Relaxed structures from a DFT study of the reaction O-H* + O-Hf(NMe2)3* → (O)2Hf(NMe2)2* + HNMe2 (later ligand exchange; following O-H* + Hf(NMe2)4 → O-Hf(NMe2)3* + HNMe2; the grafted Hf is bonded to two O and one OH of the surface) on hydroxylated monoclinic ZrO2(001), with 7.5 bridging OH per nm²

They can include metastable forms and reference structures, such as a clean host or a free molecule. Learned potentials proposed many of the starting structures, and made any amorphous part.

A slab (C6H33HfN3O72Zr32), relaxed in r2SCAN+rVV10 with the first 36 atoms held:
147
Lattice="10.2553 0 0 0 10.4642 0 0 0 27.5" pbc="T T F"
H 3.344 1.965 6.001
H 8.471 1.965 6.001
H 3.344 7.197 6
H 8.47 7.197 6.002
O 3.894 1.322 6.456
O 9.021 1.323 6.457
O 3.893 6.554 6.456
O 9.021 6.554 6.457
H 0.603 0.282 6.557
H 5.73 0.278 6.562
H 0.602 5.511 6.561
H 5.73 5.51 6.561
O 4.349 3.903 6.783
O 9.478 3.904 6.783
O 4.349 9.136 6.783
O 9.477 9.136 6.783
O 1.222 0.825 7.076
O 6.349 0.824 7.077
O 1.222 6.057 7.077
O 6.349 6.056 7.077
Zr 3.026 5.014 7.702
Zr 8.153 5.014 7.702
Zr 3.026 10.246 7.702
Zr 8.154 10.246 7.702
Zr 5.121 2.435 7.93
Zr 10.249 2.435 7.93
Zr 5.122 7.667 7.93
Zr 10.249 7.667 7.93
O 1.74 3.493 8.247
O 6.868 3.492 8.246
O 1.74 8.725 8.247
O 6.868 8.724 8.246
O 3.649 1.244 9.036
O 8.777 1.244 9.037
O 3.649 6.476 9.036
O 8.777 6.476 9.037
O 4.072 3.925 9.341
O 9.195 3.925 9.344
O 4.068 9.156 9.334
O 9.197 9.155 9.335
O 0.864 1.635 9.839
O 5.986 1.646 9.845
O 0.86 6.867 9.842
O 5.987 6.875 9.854
Zr 2.498 2.8 10.238
Zr 7.617 2.809 10.247
Zr 2.496 8.028 10.234
Zr 7.628 8.031 10.24
Zr 4.757 0.224 10.668
Zr 9.885 0.224 10.67
Zr 4.773 5.449 10.686
Zr 9.883 5.457 10.678
O 1.314 4.287 10.988
O 6.455 4.296 11.004
O 1.304 9.503 10.995
O 6.444 9.518 10.981
O 3.187 1.335 11.62
O 8.314 1.34 11.625
O 3.192 6.571 11.631
O 8.313 6.565 11.64
O 3.66 3.875 11.924
O 8.792 3.888 11.939
O 3.653 9.116 11.91
O 8.788 9.098 11.917
O 0.397 0.926 12.551
O 5.53 0.92 12.554
O 5.522 6.143 12.6
O 0.407 6.161 12.567
Zr 2.087 4.989 12.865
Zr 7.25 5.007 12.928
Zr 2.078 10.222 12.87
Zr 7.222 10.22 12.863
Zr 4.356 2.411 13.302
Zr 9.464 2.426 13.309
Zr 9.453 7.634 13.328
Zr 4.342 7.67 13.291
O 0.897 3.532 13.66
O 6.033 3.533 13.664
O 0.864 8.776 13.715
O 5.998 8.785 13.666
O 2.782 1.276 14.199
O 7.887 1.297 14.211
O 2.752 6.531 14.228
O 7.904 6.546 14.252
O 3.224 3.974 14.51
O 3.199 9.207 14.49
O 8.335 9.214 14.482
O 8.381 3.998 14.568
O 10.23 1.695 15.26
O 5.078 1.765 15.313
O 5.022 7.043 15.322
O 10.21 6.981 15.374
Zr 1.666 2.786 15.583
Zr 6.862 2.789 15.583
Zr 1.709 8.004 15.585
Zr 6.843 7.995 15.599
Zr 3.804 0.226 15.839
Zr 8.924 0.208 15.835
Zr 3.85 5.454 15.784
Zr 9.011 5.442 16.1
O 5.648 4.477 16.318
O 0.548 4.266 16.444
O 0.514 9.657 16.404
O 5.615 9.665 16.417
H 6.276 5.127 16.719
O 7.598 1.301 16.773
O 2.514 1.364 16.784
O 2.405 6.423 16.823
O 7.435 6.5 16.781
H 1.127 10.23 16.899
H 6.247 10.252 16.874
O 8.066 9.11 17.031
O 7.99 3.831 17.118
O 3.078 3.941 17.146
O 2.932 9.078 17.052
H 3.559 3.202 17.534
H 8.606 8.496 17.534
H 8.377 3.129 17.646
H 3.483 8.497 17.584
H 0.143 7.929 18.048
H 9.972 2.405 18.129
Hf 1.484 4.986 18.245
N 9.776 5.918 18.412
H 4.24 6.726 18.557
H 0.819 1.222 18.826
C 9.886 7.327 18.802
C 0.302 2.174 19.024
H 8.887 7.747 18.993
N 1.248 3.232 19.312
H 7.849 5.629 19.251
H 8.91 4.217 19.366
C 8.883 5.301 19.411
C 3.822 6.766 19.569
N 2.616 5.982 19.669
H 0.186 7.45 19.741
H 3.656 7.827 19.825
H 2.749 1.856 19.874
H 9.857 1.999 19.856
H 4.605 6.397 20.249
C 2.23 2.746 20.265
H 9.188 5.595 20.424
H 2.977 3.512 20.477
C 2.14 5.981 21.041
H 1.244 5.361 21.143
H 1.763 2.452 21.217
H 1.888 6.996 21.387
H 2.894 5.583 21.738

A slab (C6H33HfN3O72Zr32), relaxed in r2SCAN+rVV10 with the first 36 atoms held:
147
Lattice="10.2553 0 0 0 10.4642 0 0 0 27.5" pbc="T T F"
H 3.344 1.965 6.001
H 8.471 1.965 6.001
H 3.344 7.197 6
H 8.47 7.197 6.002
O 3.894 1.322 6.456
O 9.021 1.323 6.457
O 3.893 6.554 6.456
O 9.021 6.554 6.457
H 0.603 0.282 6.557
H 5.73 0.278 6.562
H 0.602 5.511 6.561
H 5.73 5.51 6.561
O 4.349 3.903 6.783
O 9.478 3.904 6.783
O 4.349 9.136 6.783
O 9.477 9.136 6.783
O 1.222 0.825 7.076
O 6.349 0.824 7.077
O 1.222 6.057 7.077
O 6.349 6.056 7.077
Zr 3.026 5.014 7.702
Zr 8.153 5.014 7.702
Zr 3.026 10.246 7.702
Zr 8.154 10.246 7.702
Zr 5.121 2.435 7.93
Zr 10.249 2.435 7.93
Zr 5.122 7.667 7.93
Zr 10.249 7.667 7.93
O 1.74 3.493 8.247
O 6.868 3.492 8.246
O 1.74 8.725 8.247
O 6.868 8.724 8.246
O 3.649 1.244 9.036
O 8.777 1.244 9.037
O 3.649 6.476 9.036
O 8.777 6.476 9.037
O 4.072 3.925 9.342
O 9.194 3.925 9.345
O 4.069 9.156 9.333
O 9.197 9.155 9.334
O 0.863 1.638 9.838
O 5.986 1.644 9.844
O 0.86 6.869 9.844
O 5.988 6.872 9.853
Zr 2.497 2.8 10.239
Zr 7.616 2.809 10.247
Zr 2.497 8.028 10.233
Zr 7.628 8.032 10.24
Zr 4.756 0.224 10.668
Zr 9.884 0.225 10.67
Zr 4.774 5.449 10.688
Zr 9.884 5.456 10.679
O 1.315 4.288 10.989
O 6.448 4.287 11.014
O 1.306 9.507 10.988
O 6.44 9.516 10.985
O 3.188 1.335 11.616
O 8.311 1.341 11.626
O 3.192 6.569 11.633
O 8.314 6.567 11.639
O 3.661 3.877 11.929
O 8.789 3.89 11.942
O 3.654 9.113 11.907
O 8.786 9.102 11.915
O 0.397 0.928 12.548
O 5.529 0.926 12.558
O 5.526 6.147 12.597
O 0.407 6.159 12.568
Zr 2.088 4.989 12.868
Zr 7.25 5.006 12.932
Zr 2.081 10.226 12.862
Zr 7.218 10.219 12.865
Zr 4.363 2.419 13.309
Zr 9.457 2.423 13.31
Zr 9.455 7.638 13.32
Zr 4.337 7.664 13.292
O 0.895 3.531 13.657
O 6.029 3.55 13.692
O 0.868 8.777 13.7
O 5.992 8.782 13.672
O 2.79 1.281 14.191
O 7.88 1.297 14.213
O 2.75 6.531 14.234
O 7.907 6.545 14.252
O 3.221 3.981 14.519
O 3.201 9.209 14.48
O 8.33 9.211 14.476
O 8.38 4 14.575
O 10.22 1.692 15.248
O 5.078 1.772 15.328
O 5.016 7.026 15.331
O 10.207 6.995 15.362
Zr 1.666 2.773 15.568
Zr 6.867 2.796 15.611
Zr 1.709 8.01 15.578
Zr 6.838 7.986 15.596
Zr 3.809 0.222 15.83
Zr 8.922 0.201 15.829
Zr 3.829 5.453 15.815
Zr 9.017 5.458 16.095
O 0.542 4.253 16.449
O 5.621 4.455 16.387
O 0.531 9.682 16.384
O 5.625 9.658 16.415
O 2.479 1.317 16.762
O 7.596 1.291 16.773
H 6.256 5.11 16.766
O 2.383 6.431 16.827
O 7.427 6.482 16.771
H 1.148 10.298 16.826
H 6.253 10.25 16.871
O 2.958 9.068 17.042
O 8.085 9.083 17.026
O 8.031 3.833 17.14
O 3.012 3.876 17.139
H 3.572 3.205 17.543
H 3.568 8.472 17.488
H 8.64 8.452 17.49
H 8.518 3.138 17.593
H 0.047 2.112 17.814
H 0.435 8.011 18.056
Hf 1.45 4.943 18.262
N 9.843 6.069 18.398
C 10.122 7.453 18.799
C 0.171 2.104 18.901
H 9.191 8.001 19.012
H 0.746 1.2 19.155
H 4.338 7.118 19.213
H 8.692 4.51 19.285
H 7.935 6.106 19.315
H 2.666 7.715 19.3
H 9.426 1.989 19.354
N 0.825 3.312 19.354
C 8.887 5.569 19.406
N 2.863 5.644 19.615
H 4.803 4.795 19.735
C 3.364 6.994 19.728
H 0.427 7.492 19.746
H 3.468 3.683 20.099
C 3.809 4.716 20.208
H 9.278 5.732 20.421
C 0.883 3.297 20.808
H 3.533 7.28 20.778
H 1.456 2.436 21.183
H 10.128 3.224 21.238
H 1.344 4.209 21.19
H 3.951 4.903 21.283

A slab (C6H33HfN3O72Zr32), relaxed in r2SCAN+rVV10 with the first 36 atoms held:
147
Lattice="10.2553 0 0 0 10.4642 0 0 0 27.5" pbc="T T F"
H 3.344 1.965 6.001
H 8.471 1.965 6.001
H 3.344 7.197 6
H 8.47 7.197 6.002
O 3.894 1.322 6.456
O 9.021 1.323 6.457
O 3.893 6.554 6.456
O 9.021 6.554 6.457
H 0.603 0.282 6.557
H 5.73 0.278 6.562
H 0.602 5.511 6.561
H 5.73 5.51 6.561
O 4.349 3.903 6.783
O 9.478 3.904 6.783
O 4.349 9.136 6.783
O 9.477 9.136 6.783
O 1.222 0.825 7.076
O 6.349 0.824 7.077
O 1.222 6.057 7.077
O 6.349 6.056 7.077
Zr 3.026 5.014 7.702
Zr 8.153 5.014 7.702
Zr 3.026 10.246 7.702
Zr 8.154 10.246 7.702
Zr 5.121 2.435 7.93
Zr 10.249 2.435 7.93
Zr 5.122 7.667 7.93
Zr 10.249 7.667 7.93
O 1.74 3.493 8.247
O 6.868 3.492 8.246
O 1.74 8.725 8.247
O 6.868 8.724 8.246
O 3.649 1.244 9.036
O 8.777 1.244 9.037
O 3.649 6.476 9.036
O 8.777 6.476 9.037
O 4.072 3.926 9.341
O 9.195 3.926 9.344
O 4.068 9.157 9.334
O 9.197 9.155 9.335
O 0.864 1.636 9.84
O 5.985 1.646 9.845
O 0.859 6.869 9.843
O 5.986 6.876 9.854
Zr 2.498 2.8 10.238
Zr 7.617 2.809 10.247
Zr 2.496 8.028 10.234
Zr 7.628 8.032 10.241
Zr 4.757 0.224 10.668
Zr 9.885 0.224 10.67
Zr 4.773 5.449 10.686
Zr 9.883 5.457 10.678
O 1.314 4.288 10.988
O 6.454 4.295 11.005
O 1.304 9.504 10.994
O 6.443 9.518 10.982
O 3.186 1.336 11.619
O 8.313 1.341 11.625
O 3.192 6.571 11.63
O 8.313 6.566 11.64
O 3.66 3.876 11.923
O 8.791 3.888 11.939
O 3.653 9.116 11.91
O 8.787 9.098 11.917
O 0.396 0.925 12.551
O 5.529 0.92 12.556
O 5.522 6.143 12.6
O 0.406 6.16 12.569
Zr 2.088 4.989 12.864
Zr 7.249 5.007 12.928
Zr 2.078 10.222 12.87
Zr 7.221 10.22 12.863
Zr 4.355 2.411 13.303
Zr 9.464 2.426 13.309
Zr 9.453 7.635 13.327
Zr 4.341 7.67 13.291
O 0.897 3.531 13.657
O 6.032 3.534 13.665
O 0.865 8.775 13.713
O 5.997 8.785 13.667
O 2.781 1.276 14.199
O 7.887 1.297 14.212
O 2.752 6.531 14.227
O 7.904 6.545 14.253
O 3.223 3.973 14.51
O 3.2 9.207 14.49
O 8.335 9.214 14.482
O 8.38 3.999 14.568
O 10.229 1.697 15.258
O 5.077 1.765 15.314
O 5.021 7.043 15.325
O 10.208 6.984 15.377
Zr 1.666 2.785 15.581
Zr 6.862 2.789 15.585
Zr 1.709 8.004 15.586
Zr 6.842 7.996 15.6
Zr 3.803 0.226 15.838
Zr 8.922 0.21 15.835
Zr 3.848 5.454 15.786
Zr 9.01 5.443 16.097
O 5.644 4.474 16.324
O 0.551 4.271 16.44
O 0.516 9.661 16.402
O 5.614 9.663 16.419
H 6.274 5.121 16.724
O 7.592 1.298 16.772
O 2.509 1.359 16.782
O 2.404 6.424 16.821
O 7.437 6.503 16.781
H 1.129 10.24 16.889
H 6.246 10.254 16.872
O 8.068 9.113 17.032
O 7.992 3.832 17.115
O 3.074 3.937 17.149
O 2.935 9.077 17.053
H 3.557 3.201 17.539
H 8.614 8.494 17.522
H 3.502 8.491 17.562
H 8.361 3.146 17.675
H 0.144 7.923 18.04
H 9.968 2.411 18.084
Hf 1.477 4.978 18.249
N 9.771 5.916 18.417
H 4.283 6.652 18.571
H 0.79 1.219 18.807
C 9.886 7.327 18.798
C 0.272 2.172 18.994
H 8.888 7.751 18.987
H 7.834 5.64 19.237
N 1.214 3.226 19.311
H 8.892 4.228 19.383
C 8.865 5.313 19.412
C 3.839 6.732 19.569
N 2.621 5.966 19.666
H 0.185 7.455 19.737
H 9.803 1.997 19.806
H 3.677 7.804 19.78
H 2.675 1.842 19.951
C 2.151 2.743 20.31
H 4.599 6.382 20.283
H 9.157 5.618 20.426
H 2.897 3.502 20.541
C 2.117 5.998 21.026
H 1.206 5.397 21.12
H 1.642 2.465 21.245
H 1.879 7.023 21.35
H 2.847 5.596 21.746

A slab (C6H33HfN3O72Zr32), relaxed in r2SCAN+rVV10 with the first 36 atoms held:
147
Lattice="10.2553 0 0 0 10.4642 0 0 0 27.5" pbc="T T F"
H 3.344 1.965 6.001
H 8.471 1.965 6.001
H 3.344 7.197 6
H 8.47 7.197 6.002
O 3.894 1.322 6.456
O 9.021 1.323 6.457
O 3.894 6.554 6.456
O 9.021 6.554 6.456
H 0.603 0.282 6.557
H 5.73 0.278 6.562
H 0.602 5.511 6.561
H 5.73 5.51 6.561
O 4.349 3.903 6.783
O 9.478 3.904 6.783
O 4.349 9.136 6.783
O 9.477 9.136 6.783
O 1.222 0.825 7.076
O 6.349 0.824 7.078
O 1.222 6.057 7.077
O 6.349 6.056 7.077
Zr 3.026 5.014 7.702
Zr 8.153 5.014 7.702
Zr 3.026 10.246 7.702
Zr 8.154 10.246 7.702
Zr 5.121 2.435 7.93
Zr 10.249 2.435 7.93
Zr 5.122 7.667 7.93
Zr 10.249 7.667 7.93
O 1.74 3.493 8.247
O 6.868 3.492 8.246
O 1.74 8.725 8.247
O 6.868 8.724 8.246
O 3.649 1.244 9.036
O 8.777 1.244 9.037
O 3.649 6.476 9.036
O 8.777 6.476 9.036
O 4.073 3.925 9.34
O 9.195 3.926 9.345
O 4.069 9.157 9.334
O 9.197 9.155 9.335
O 0.862 1.639 9.842
O 5.985 1.646 9.846
O 0.858 6.871 9.847
O 5.986 6.875 9.854
Zr 2.498 2.801 10.237
Zr 7.617 2.808 10.246
Zr 2.498 8.028 10.234
Zr 7.627 8.032 10.24
Zr 4.757 0.224 10.668
Zr 9.886 0.223 10.669
Zr 4.773 5.449 10.686
Zr 9.882 5.457 10.679
O 1.317 4.294 10.983
O 6.453 4.294 11.005
O 1.308 9.507 10.989
O 6.444 9.519 10.982
O 3.187 1.336 11.619
O 8.312 1.34 11.625
O 3.192 6.57 11.633
O 8.312 6.567 11.64
O 3.661 3.876 11.922
O 8.789 3.887 11.94
O 3.656 9.113 11.909
O 8.787 9.1 11.917
O 0.393 0.915 12.553
O 5.528 0.921 12.559
O 5.525 6.143 12.597
O 0.4 6.153 12.577
Zr 2.087 4.987 12.866
Zr 7.249 5.004 12.925
Zr 2.081 10.222 12.867
Zr 7.221 10.221 12.864
Zr 4.353 2.414 13.304
Zr 9.463 2.42 13.306
Zr 9.456 7.643 13.324
Zr 4.34 7.665 13.292
O 0.905 3.511 13.64
O 6.034 3.539 13.673
O 0.875 8.769 13.702
O 6.002 8.775 13.664
O 2.778 1.276 14.197
O 7.884 1.3 14.21
O 2.749 6.53 14.231
O 7.913 6.538 14.255
O 3.222 3.973 14.507
O 3.203 9.206 14.488
O 8.334 9.22 14.484
O 8.39 3.989 14.574
O 10.213 1.702 15.267
O 5.066 1.776 15.312
O 5.024 7.028 15.322
O 10.199 7.017 15.379
Zr 1.659 2.778 15.576
Zr 6.86 2.777 15.588
Zr 1.712 8.007 15.586
Zr 6.837 8.001 15.601
Zr 3.803 0.224 15.836
Zr 8.909 0.213 15.846
Zr 3.84 5.447 15.793
Zr 9.01 5.454 16.055
O 0.57 4.317 16.373
O 5.635 4.47 16.364
O 0.516 9.662 16.394
O 5.616 9.667 16.407
H 6.28 5.174 16.639
O 7.507 1.244 16.75
O 2.502 1.35 16.779
O 2.403 6.425 16.829
O 7.422 6.491 16.773
H 6.254 10.298 16.806
H 1.128 10.251 16.873
O 8.075 9.095 17.034
O 8.053 3.813 17.065
O 3.063 3.918 17.139
O 2.939 9.076 17.052
H 3.541 3.179 17.529
H 8.648 8.47 17.484
H 3.5 8.489 17.567
H 7.682 3.895 17.946
H 0.179 7.907 18.04
H 9.659 2.559 18.148
Hf 1.448 4.953 18.217
N 9.759 5.914 18.413
H 0.543 1.251 18.551
H 4.243 6.634 18.57
C 9.911 7.322 18.799
C 0.097 2.195 18.909
H 8.928 7.775 18.994
N 1.127 3.171 19.205
H 7.824 5.677 19.251
H 8.887 4.241 19.4
C 8.854 5.329 19.414
H 2.573 1.69 19.616
C 3.836 6.636 19.587
N 2.62 5.869 19.665
H 0.224 7.43 19.733
H 9.765 1.941 19.807
H 3.689 7.689 19.885
C 2.121 2.581 20.081
H 4.621 6.231 20.245
H 2.916 3.295 20.304
H 9.146 5.635 20.427
H 1.679 2.257 21.036
C 2.153 5.81 21.038
H 1.246 5.202 21.115
H 1.922 6.81 21.436
H 2.904 5.363 21.71

A slab (C4H26HfN2O72Zr32), relaxed in r2SCAN+rVV10 with the first 36 atoms held:
137
Lattice="10.2553 0 0 0 10.4642 0 0 0 27.5" pbc="T T F"
H 3.344 1.965 6.001
H 8.471 1.965 6.001
H 3.344 7.197 6
H 8.47 7.197 6.002
O 3.894 1.322 6.456
O 9.021 1.323 6.457
O 3.894 6.554 6.456
O 9.021 6.554 6.456
H 0.603 0.282 6.557
H 5.73 0.278 6.562
H 0.602 5.511 6.561
H 5.73 5.51 6.561
O 4.349 3.903 6.783
O 9.478 3.904 6.783
O 4.349 9.136 6.783
O 9.477 9.136 6.783
O 1.222 0.825 7.076
O 6.349 0.824 7.078
O 1.222 6.057 7.077
O 6.349 6.056 7.077
Zr 3.026 5.014 7.702
Zr 8.153 5.014 7.702
Zr 3.026 10.246 7.702
Zr 8.154 10.246 7.702
Zr 5.121 2.435 7.93
Zr 10.249 2.435 7.93
Zr 5.122 7.667 7.93
Zr 10.249 7.667 7.93
O 1.74 3.493 8.247
O 6.868 3.492 8.246
O 1.74 8.725 8.247
O 6.868 8.724 8.246
O 3.649 1.244 9.036
O 8.777 1.244 9.037
O 3.649 6.476 9.036
O 8.777 6.476 9.036
O 4.072 3.925 9.344
O 4.068 9.151 9.337
O 9.195 9.155 9.339
O 9.192 3.922 9.36
O 0.868 1.635 9.83
O 5.993 1.639 9.833
O 0.864 6.864 9.837
O 5.99 6.871 9.84
Zr 2.49 2.809 10.237
Zr 2.496 8.029 10.239
Zr 7.624 8.032 10.237
Zr 7.611 2.809 10.253
Zr 4.765 0.22 10.663
Zr 9.883 0.235 10.667
Zr 4.774 5.454 10.68
Zr 9.89 5.462 10.683
O 1.311 4.286 10.999
O 6.466 4.307 10.999
O 1.3 9.504 10.992
O 6.438 9.502 10.994
O 3.19 1.341 11.618
O 8.32 1.356 11.629
O 3.205 6.573 11.63
O 8.323 6.582 11.636
O 3.652 3.887 11.932
O 3.655 9.118 11.926
O 8.786 9.129 11.93
O 8.79 3.907 12.002
O 5.546 0.936 12.516
O 0.41 0.95 12.531
O 0.429 6.187 12.548
O 5.553 6.169 12.572
Zr 2.1 5.006 12.89
Zr 7.238 5.011 12.935
Zr 2.074 10.212 12.874
Zr 7.219 10.221 12.887
Zr 4.315 2.376 13.27
Zr 9.474 2.406 13.329
Zr 4.358 7.657 13.306
Zr 9.471 7.667 13.297
O 6.001 3.539 13.616
O 0.888 3.56 13.675
O 0.887 8.785 13.705
O 5.994 8.816 13.711
O 2.753 1.255 14.204
O 7.901 1.271 14.215
O 2.811 6.511 14.233
O 7.938 6.547 14.235
O 3.213 9.182 14.521
O 8.352 9.216 14.547
O 3.247 3.939 14.554
O 8.324 3.982 14.719
O 5.098 1.623 15.186
O 0.022 1.661 15.233
O 0.021 6.954 15.247
O 5.106 6.987 15.305
Zr 1.661 2.819 15.597
Zr 6.696 2.819 15.552
Zr 1.772 7.971 15.587
Zr 6.862 8.028 15.634
Zr 3.775 0.218 15.859
Zr 8.899 0.307 15.887
Zr 4.025 5.351 15.853
Zr 9.07 5.549 15.955
O 0.498 4.288 16.382
O 5.654 4.288 16.375
O 0.451 9.57 16.401
O 5.567 9.613 16.493
O 2.579 1.438 16.802
O 7.735 1.631 16.796
O 2.492 6.421 16.814
O 7.61 6.609 16.789
O 2.874 9.104 17.093
H 1.023 10.008 17.051
O 8.004 9.267 17.151
H 6.144 10.028 17.151
O 3.021 3.983 17.258
H 3.395 3.173 17.628
H 8.607 8.651 17.578
H 3.406 8.529 17.651
O 9.776 5.895 18.028
Hf 1.424 5.093 18.202
H 9.371 3.01 18.4
H 0.172 1.593 18.515
H 9.167 6.39 18.579
H 4.022 6.9 18.764
C 10.119 2.527 19.029
N 0.993 3.393 19.281
H 2.342 1.812 19.682
C 3.529 6.935 19.74
N 2.344 6.107 19.751
H 9.626 2.219 19.962
H 3.307 7.988 19.979
C 1.959 2.74 20.139
H 2.808 3.4 20.337
H 4.266 6.591 20.482
H 1.518 2.464 21.109
H 0.909 5.412 21.123
C 1.79 6.058 21.093
H 1.494 7.058 21.445
H 2.518 5.664 21.819

A slab (C4H26HfN2O72Zr32), relaxed in r2SCAN+rVV10 with the first 36 atoms held:
137
Lattice="10.2553 0 0 0 10.4642 0 0 0 27.5" pbc="T T F"
H 3.344 1.965 6.001
H 8.471 1.965 6.001
H 3.344 7.197 6
H 8.47 7.197 6.002
O 3.894 1.322 6.456
O 9.021 1.323 6.457
O 3.894 6.554 6.456
O 9.021 6.554 6.456
H 0.603 0.282 6.557
H 5.73 0.278 6.562
H 0.602 5.511 6.561
H 5.73 5.51 6.561
O 4.349 3.903 6.783
O 9.478 3.904 6.783
O 4.349 9.136 6.783
O 9.477 9.136 6.783
O 1.222 0.825 7.076
O 6.349 0.824 7.078
O 1.222 6.057 7.077
O 6.349 6.056 7.077
Zr 3.026 5.014 7.702
Zr 8.153 5.014 7.702
Zr 3.026 10.246 7.702
Zr 8.154 10.246 7.702
Zr 5.121 2.435 7.93
Zr 10.249 2.435 7.93
Zr 5.122 7.667 7.93
Zr 10.249 7.667 7.93
O 1.74 3.493 8.247
O 6.868 3.492 8.246
O 1.74 8.725 8.247
O 6.868 8.724 8.246
O 3.649 1.244 9.036
O 8.777 1.244 9.037
O 3.649 6.476 9.036
O 8.777 6.476 9.036
O 4.074 3.924 9.343
O 4.068 9.154 9.337
O 9.196 9.155 9.335
O 9.19 3.921 9.362
O 0.868 1.636 9.828
O 5.99 1.642 9.843
O 0.862 6.866 9.838
O 5.989 6.873 9.843
Zr 2.492 2.805 10.233
Zr 2.495 8.029 10.236
Zr 7.625 8.033 10.235
Zr 7.61 2.811 10.261
Zr 4.761 0.22 10.667
Zr 9.882 0.235 10.668
Zr 4.781 5.451 10.683
Zr 9.886 5.46 10.679
O 1.313 4.287 10.989
O 6.471 4.306 11.009
O 1.301 9.506 10.988
O 6.432 9.503 10.997
O 3.193 1.345 11.617
O 8.315 1.355 11.64
O 3.206 6.573 11.628
O 8.325 6.578 11.625
O 3.657 3.885 11.928
O 3.653 9.119 11.921
O 8.78 9.129 11.914
O 8.795 3.909 12.016
O 0.408 0.949 12.528
O 5.536 0.926 12.543
O 0.428 6.179 12.546
O 5.547 6.157 12.58
Zr 2.086 4.987 12.876
Zr 2.079 10.223 12.869
Zr 7.215 10.214 12.883
Zr 7.254 5.021 12.959
Zr 4.326 2.396 13.274
Zr 9.479 2.406 13.341
Zr 4.343 7.65 13.293
Zr 9.469 7.665 13.284
O 6.021 3.535 13.634
O 0.909 3.518 13.653
O 0.879 8.812 13.701
O 5.989 8.794 13.701
O 2.785 1.251 14.205
O 7.877 1.282 14.235
O 2.78 6.503 14.223
O 7.922 6.588 14.203
O 3.248 3.941 14.544
O 3.211 9.184 14.514
O 8.345 9.234 14.515
O 8.333 3.981 14.758
O 0.014 1.622 15.232
O 5.089 1.704 15.247
O 10.246 7.018 15.23
O 5.055 6.978 15.297
Zr 6.784 2.753 15.523
Zr 1.684 2.767 15.601
Zr 1.737 8.022 15.589
Zr 6.859 7.961 15.595
Zr 3.879 5.417 15.824
Zr 3.81 0.202 15.86
Zr 8.914 0.24 15.896
Zr 9.174 5.582 16.101
O 0.55 4.241 16.321
O 5.743 4.414 16.416
O 0.484 9.611 16.429
O 5.626 9.625 16.437
H 6.375 5.187 16.623
O 7.378 6.383 16.703
O 2.585 1.386 16.806
O 7.722 1.549 16.806
O 2.437 6.453 16.771
H 1.072 10.091 17.036
O 2.921 9.094 17.081
O 8.063 9.08 17.083
H 6.191 10.014 17.12
O 3.019 3.996 17.227
H 3.449 3.263 17.682
H 3.388 8.509 17.684
H 8.581 8.501 17.656
O 9.841 6.013 17.907
Hf 1.321 5.126 18.203
H 0.048 1.628 18.443
H 9.253 3.055 18.387
H 4.199 6.614 18.677
C 10.009 2.551 18.991
N 0.884 3.404 19.252
H 2.244 1.828 19.646
C 3.7 6.748 19.645
N 2.41 6.114 19.659
H 3.638 7.834 19.845
H 9.524 2.213 19.919
C 1.845 2.745 20.112
H 2.682 3.412 20.332
H 4.38 6.334 20.406
H 0.789 5.778 20.955
C 1.768 6.266 20.951
H 1.393 2.448 21.071
H 1.612 7.325 21.209
H 2.363 5.815 21.761
